Relaxed structures from a DFT study of PdSi (Pnma)

They can include metastable forms and reference structures, such as a clean host or a free molecule. Learned potentials proposed many of the starting structures, and made any amorphous part.

A crystal (PdSi), relaxed in rev-vdW-DF2:
{"group": "Pnma", "cell": {"a": 5.627, "b": 3.459, "c": 6.145}, "sites": [["Pd", "4c", 0.0037, 0.25, 0.6908], ["Si", "4c", 0.1782, 0.25, 0.0736]]}
